Relaxed surfaces of Ta5Sn6Ni6 (Cm)

Miller indices refer to the conventional cell with roughly a = 7.3 Å, b = 12.6 Å, c = 7.2 Å, beta = 109.5°. A slab's termination, or an adsorbate's site, needn't be the most stable one. Unless it was free, the lattice is the bulk crystal's, which may come from another functional.

A (001) slab with Cl added as an adsorbate (1 Cl, 12 Ni, 12 Sn and 10 Ta atoms), relaxed in r2SCAN with the first 23 atoms held:
35
Lattice="7.2535 0 0 3.6268 6.2846 0 0 0 26.9115" pbc="T T F"
Sn 1.208 2.094 6.304
Sn 4.835 4.191 6.304
Sn 4.834 0 6.384
Ni 7.248 0 7.235
Ni 3.628 2.094 7.204
Ni 7.254 4.19 7.204
Ta 2.37 0 7.979
Ta 6.069 2.125 7.979
Ta 2.442 4.159 7.979
Sn 7.051 0 9.824
Sn 3.72 1.937 9.755
Sn 7.347 4.348 9.755
Ni 2.245 0 10.481
Ni 6.13 2.261 10.489
Ni 2.503 4.024 10.489
Ta 1.209 2.088 11.381
Ta 4.835 4.197 11.381
Sn 2.53 0 13.034
Sn 5.989 2.003 13.03
Sn 9.616 4.281 13.03
Ni 1.213 2.089 13.956
Ni 4.839 4.196 13.956
Ni 4.832 0 14.137
Ta 7.217 0.005 14.82
Ta 3.654 2.128 14.817
Ta 7.27 4.151 14.814
Sn 1.338 1.906 16.626
Sn 4.938 4.396 16.628
Sn 8.213 6.268 16.695
Ni 7.027 0.013 17.267
Ni 3.752 2.298 17.268
Ni 7.357 3.974 17.267
Ta 6.045 2.094 18.053
Ta 2.418 4.189 18.197
Cl 2.425 4.193 20.471

A (001) slab (12 Ni, 12 Sn and 10 Ta atoms), relaxed in r2SCAN with the first 23 atoms held:
34
Lattice="7.2535 0 0 3.6268 6.2846 0 0 0 26.9115" pbc="T T F"
Sn 1.208 2.094 6.304
Sn 4.835 4.191 6.304
Sn 4.834 0 6.384
Ni 7.248 0 7.235
Ni 3.628 2.094 7.204
Ni 7.254 4.19 7.204
Ta 2.37 0 7.979
Ta 6.069 2.125 7.979
Ta 2.442 4.159 7.979
Sn 7.051 0 9.824
Sn 3.72 1.937 9.755
Sn 7.347 4.348 9.755
Ni 2.245 0 10.481
Ni 6.13 2.261 10.489
Ni 2.503 4.024 10.489
Ta 1.209 2.088 11.381
Ta 4.835 4.197 11.381
Sn 2.53 0 13.034
Sn 5.989 2.003 13.03
Sn 9.616 4.281 13.03
Ni 1.213 2.089 13.956
Ni 4.839 4.196 13.956
Ni 4.832 0 14.137
Ta 7.212 0 14.821
Ta 3.651 2.134 14.815
Ta 7.277 4.15 14.814
Sn 1.336 1.878 16.632
Sn 4.962 4.407 16.632
Sn 8.189 6.284 16.699
Ni 7.008 0.001 17.278
Ni 3.752 2.319 17.277
Ni 7.377 3.965 17.277
Ta 6.046 2.093 18.038
Ta 2.419 4.191 18.038

A (001) slab with OH added as an adsorbate (1 H, 12 Ni, 1 O, 12 Sn and 10 Ta atoms), relaxed in r2SCAN with the first 23 atoms held:
36
Lattice="7.2535 0 0 3.6268 6.2846 0 0 0 26.9115" pbc="T T F"
Sn 1.208 2.094 6.304
Sn 4.835 4.191 6.304
Sn 4.834 0 6.384
Ni 7.248 0 7.235
Ni 3.628 2.094 7.204
Ni 7.254 4.19 7.204
Ta 2.37 0 7.979
Ta 6.069 2.125 7.979
Ta 2.442 4.159 7.979
Sn 7.051 0 9.824
Sn 3.72 1.937 9.755
Sn 7.347 4.348 9.755
Ni 2.245 0 10.481
Ni 6.13 2.261 10.489
Ni 2.503 4.024 10.489
Ta 1.209 2.088 11.381
Ta 4.835 4.197 11.381
Sn 2.53 0 13.034
Sn 5.989 2.003 13.03
Sn 9.616 4.281 13.03
Ni 1.213 2.089 13.956
Ni 4.839 4.196 13.956
Ni 4.832 0 14.137
Ta 7.217 0.007 14.82
Ta 3.654 2.127 14.818
Ta 7.271 4.149 14.816
Sn 1.346 1.908 16.632
Sn 4.937 4.395 16.627
Sn 8.214 6.263 16.692
Ni 7.032 0.012 17.275
Ni 3.761 2.291 17.269
Ni 7.353 3.974 17.27
Ta 6.05 2.09 18.038
Ta 2.428 4.207 18.222
O 2.419 4.182 20.107
H 2.941 4.714 20.711
